Relaxed crystal structures

NaMgF3 (Pm-3m), relaxed in r2SCAN:
{"group": "Pm-3m", "cell": {"a": 3.887}, "sites": [["Na", "1a", 0, 0, 0], ["Mg", "1b", 0.5, 0.5, 0.5], ["F", "3c", 0, 0.5, 0.5]]}

NaBrF4 (I4/mcm), relaxed in r2SCAN:
{"group": "I4/mcm", "cell": {"a": 5.737, "c": 10.329}, "sites": [["Na", "4a", 0, 0, 0.25], ["Br", "4d", 0, 0.5, 0], ["F", "16l", 0.1656, 0.6656, 0.1326]]}

Na2SnF6 (P42/mnm), relaxed in r2SCAN:
{"group": "P4_2/mnm", "cell": {"a": 5.044, "c": 10.07}, "sites": [["Sn", "2a", 0, 0, 0], ["Na", "4e", 0, 0, 0.3362], ["F", "4f", 0.2772, 0.2772, 0], ["F", "8j", 0.3135, 0.3135, 0.3549]]}

NaBrF2 (I-42d), relaxed in r2SCAN:
{"group": "I-42d", "cell": {"a": 8.173, "c": 7.993}, "sites": [["Na", "8d", -0.0518, 0.25, 0.125], ["Br", "8d", 0.5622, 0.25, 0.125], ["F", "16e", 0.1624, 0.0609, 0.1431]]}

NaBrF2 (I-4m2), relaxed in r2SCAN:
{"group": "I-4m2", "cell": {"a": 4.114, "c": 11.321}, "sites": [["Na", "2a", 0, 0, 0], ["Br", "2c", 0, 0.5, 0.25], ["F", "4f", 0, 0.5, 0.0748]]}

NaClF2 (R-3m), relaxed in r2SCAN:
{"group": "R-3m", "cell": {"a": 3.684, "c": 17.121}, "sites": [["Na", "3a", 0, 0, 0], ["Cl", "3b", 0, 0, 0.5], ["F", "6c", 0, 0, 0.39]]}

NaClF2 (C2/m), relaxed in r2SCAN:
{"group": "C2/m", "cell": {"a": 6.373, "b": 3.684, "c": 5.573, "beta": 99.67}, "sites": [["Na", "2a", 0, 0, 0], ["Cl", "2d", 0.5, 0, 0.5], ["F", "4i", 0.3569, 0, 0.176]]}

NaClF2 (C2/m), relaxed in r2SCAN:
{"group": "C2/m", "cell": {"a": 6.326, "b": 3.717, "c": 6.28, "beta": 119.12}, "sites": [["Na", "2a", 0, 0, 0], ["Cl", "2c", 0, 0, 0.5], ["F", "4i", 0.7454, 0, 0.1765]]}

NaF3 (C2/m), relaxed in r2SCAN:
{"group": "C2/m", "cell": {"a": 6.251, "b": 3.945, "c": 4.94, "beta": 117.85}, "sites": [["Na", "2a", 0, 0, 0], ["F", "2c", 0, 0, 0.5], ["F", "4i", 0.7162, 0, 0.194]]}

NaF3 (R-3m), relaxed in r2SCAN:
{"group": "R-3m", "cell": {"a": 3.65, "c": 15.809}, "sites": [["Na", "3a", 0, 0, 0], ["F", "3b", 0, 0, 0.5], ["F", "6c", 0, 0, 0.3925]]}

NaClF4 (C2/m), relaxed in r2SCAN:
{"group": "C2/m", "cell": {"a": 5.954, "b": 5.563, "c": 5.245, "beta": 106.07}, "sites": [["Na", "2a", 0, 0, 0], ["Cl", "2d", 0, 0.5, 0.5], ["F", "8j", 0.1475, 0.2735, 0.7368]]}

NaBrF2 (C2/m), relaxed in r2SCAN:
{"group": "C2/m", "cell": {"a": 6.429, "b": 3.763, "c": 6.442, "beta": 118.02}, "sites": [["Na", "2a", 0, 0, 0], ["Br", "2c", 0, 0, 0.5], ["F", "4i", 0.7399, 0, 0.1709]]}

NaClF2 (P3121), relaxed in r2SCAN:
{"group": "P3_121", "cell": {"a": 3.685, "c": 16.446}, "sites": [["Na", "3a", 0.477, 0, "1/3"], ["Cl", "3b", 0.7598, 0, "5/6"], ["F", "6c", 0.8585, 0.1972, 0.9411]]}

NaF (Fm-3m), relaxed in r2SCAN:
{"group": "Fm-3m", "cell": {"a": 4.594}, "sites": [["Na", "4a", 0, 0, 0], ["F", "4b", 0.5, 0.5, 0.5]]}
